Relaxed crystal structures

Cu3AsO3 (I-43d), relaxed in r2SCAN+U:
{"group": "I-43d", "cell": {"a": 11.752}, "sites": [["As", "16c", 0.1448, 0.1448, 0.1448], ["Cu", "48e", 0.3763, 0.154, 0.2648], ["O", "48e", 0.4541, 0.1253, 0.4018]]}

RbCuO (R-3c), relaxed in r2SCAN+U:
{"group": "R-3c", "cell": {"a": 15.189, "c": 24.929}, "sites": [["Rb", "36f", 0.0078, 0.1715, 0.0628], ["Rb", "36f", 0.0268, 0.1983, 0.8302], ["Cu", "18e", 0.1717, 0, 0.25], ["Cu", "18e", 0.4023, 0, 0.25], ["Cu", "36f", 0.0062, 0.4238, 0.8636], ["O", "36f", 0.0041, 0.208, 0.9466], ["O", "36f", 0.0291, 0.1927, 0.1778]]}

TlCuO (R-3c), relaxed in r2SCAN+U:
{"group": "R-3c", "cell": {"a": 14.536, "c": 23.264}, "sites": [["Tl", "36f", 0.0214, 0.1897, 0.0726], ["Tl", "36f", 0.0362, 0.2259, 0.8214], ["Cu", "18e", 0.161, 0, 0.25], ["Cu", "18e", 0.4038, 0, 0.25], ["Cu", "36f", -0.0075, 0.4389, 0.8697], ["O", "36f", 0.0096, 0.1967, 0.9288], ["O", "36f", 0.0672, 0.2023, 0.1793]]}

Cu3MoO6 (Ia-3), relaxed in r2SCAN+U:
{"group": "Ia-3", "cell": {"a": 9.53}, "sites": [["Mo", "8b", 0.25, 0.25, 0.25], ["Cu", "24d", 0.9664, 0, 0.25], ["O", "48e", 0.3627, 0.1813, 0.4023]]}

Cu3MoO6 (P1), relaxed in r2SCAN+U:
{"group": "P1", "cell": {"a": 4.855, "b": 5.302, "c": 5.302, "alpha": 65.21, "beta": 89.78, "gamma": 65.4}, "sites": [["Cu", "1a", 0, 0, 0], ["Cu", "1a", 0.1767, 0.5974, 0.6213], ["Cu", "1a", 0.4423, 0.0156, 0.5188], ["Mo", "1a", 0.6964, 0.58, 0.1198], ["O", "1a", 0.0013, 0.4965, 0.3769], ["O", "1a", 0.2877, 0.7807, 0.8155], ["O", "1a", 0.3574, 0.8067, 0.3081], ["O", "1a", 0.628, 0.013, 0.8601], ["O", "1a", 0.6398, 0.2376, 0.2822], ["O", "1a", 0.9331, 0.4478, 0.8882]]}
